Relaxed structures: Fm-3m TiN(100) on P42/mnm TiO2(100)

3 cells of TiN(100) on 2 of TiO2(100), with [011] along [001]; the film is strained by +2.2% and −1.2% in the plane and +0.0% along its normal. The learned potential PET-MAD placed the film on the substrate, for up to three pairs of terminations. DFT then relaxed up to 6 Å on each side of the interface, with the rest of the substrate held and the rest of the film rigid, and the same atoms of each slab alone.

The interface (18 N, 32 O and 34 Ti atoms), relaxed in r2SCAN+rVV10:
84
Lattice="2.9574 0 0 0 9.175 0 0 0 44.8" pbc="T T F"
O 2.956 1.715 7.08
O 2.956 6.302 7.08
Ti 1.475 2.211 8.055
Ti 1.475 6.798 8.055
O 0.003 3.413 8.837
O 0.003 8 8.837
O 1.48 1.005 9.423
O 1.48 5.592 9.423
Ti 2.948 4.555 10.297
Ti 2.948 9.142 10.297
O 1.478 3.74 11.192
O 1.478 8.327 11.192
O 0.001 1.45 11.706
O 0.001 6.037 11.706
Ti 1.479 2.294 12.61
Ti 1.479 6.881 12.61
O 0 3.192 13.508
O 0 7.779 13.508
O 1.479 0.898 14.006
O 1.479 5.485 14.006
Ti 0 0 14.904
Ti 0 4.588 14.904
O 1.479 3.689 15.802
O 1.479 8.277 15.802
O 0 1.396 16.3
O 0 5.983 16.3
Ti 1.479 2.294 17.198
Ti 1.479 6.881 17.198
O 0 3.192 18.096
O 0 7.779 18.096
O 1.479 0.898 18.594
O 1.479 5.485 18.594
Ti 0 0 19.491
Ti 0 4.588 19.491
O 1.479 3.714 20.379
O 1.479 8.263 20.472
O 0 1.415 20.865
O 2.957 5.947 21.031
Ti 1.479 2.319 21.686
Ti 1.479 6.879 21.834
O 0 3.312 22.643
O 2.957 7.844 22.852
O 1.478 1.095 23.165
O 1.478 5.593 23.501
Ti 2.957 0.097 23.958
Ti 0 4.427 24.048
O 1.478 3.615 25.052
O 1.479 8.961 25.166
Ti 1.478 3.31 27.04
Ti 1.479 0.234 27.124
N 0 1.778 27.085
N 0 4.899 27.127
N 0 7.856 27.222
Ti 1.479 6.394 27.291
N 1.479 0.273 29.2
Ti 2.957 1.799 29.224
N 1.479 3.304 29.163
N 1.479 6.366 29.231
Ti 0 4.794 29.252
Ti 0 7.941 29.29
Ti 1.479 0.258 31.323
N 0 1.789 31.343
Ti 1.479 3.32 31.314
Ti 1.479 6.369 31.329
N 0 4.84 31.351
N 0 7.906 31.37
N 1.48 0.257 33.42
Ti 2.957 1.787 33.448
N 1.48 3.315 33.42
Ti 2.957 4.845 33.448
N 1.48 6.373 33.42
Ti 2.957 7.903 33.448
Ti 1.479 0.256 35.526
N 0.002 1.785 35.545
Ti 1.479 3.314 35.526
N 0.002 4.843 35.545
Ti 1.479 6.372 35.526
N 0.002 7.902 35.545
Ti 0.002 1.784 37.521
Ti 0.002 4.843 37.521
Ti 0.002 7.901 37.521
N 1.482 0.257 37.697
N 1.482 3.316 37.697
N 1.482 6.374 37.697

The strained slab of Fm-3m TiN(100) alone (18 N and 18 Ti atoms), relaxed in r2SCAN+rVV10:
36
Lattice="2.9574 0 0 0 9.175 0 0 0 24" pbc="T T F"
N 0.001 1.8 6.708
N 0.001 4.859 6.708
N 0.001 7.917 6.708
Ti 1.48 0.271 6.874
Ti 1.48 3.33 6.874
Ti 1.48 6.388 6.874
N 1.48 0.271 8.836
N 1.48 3.33 8.836
N 1.48 6.388 8.836
Ti 0.001 1.8 8.898
Ti 0.001 4.859 8.898
Ti 0.001 7.917 8.898
Ti 1.48 0.271 10.939
Ti 1.48 3.33 10.939
Ti 1.48 6.388 10.939
N 0.001 1.801 10.982
N 0.001 4.859 10.982
N 0.001 7.917 10.982
N 1.481 0.271 13.042
N 1.481 3.329 13.042
N 1.481 6.387 13.042
Ti 0 1.801 13.07
Ti 0 4.859 13.07
Ti 0 7.918 13.07
Ti 1.48 0.27 15.148
Ti 1.48 3.328 15.148
Ti 1.48 6.387 15.148
N 0.003 1.799 15.167
N 0.003 4.858 15.167
N 0.003 7.916 15.167
Ti 0.003 1.798 17.143
Ti 0.003 4.857 17.143
Ti 0.003 7.915 17.143
N 1.483 0.272 17.319
N 1.483 3.33 17.319
N 1.483 6.388 17.319
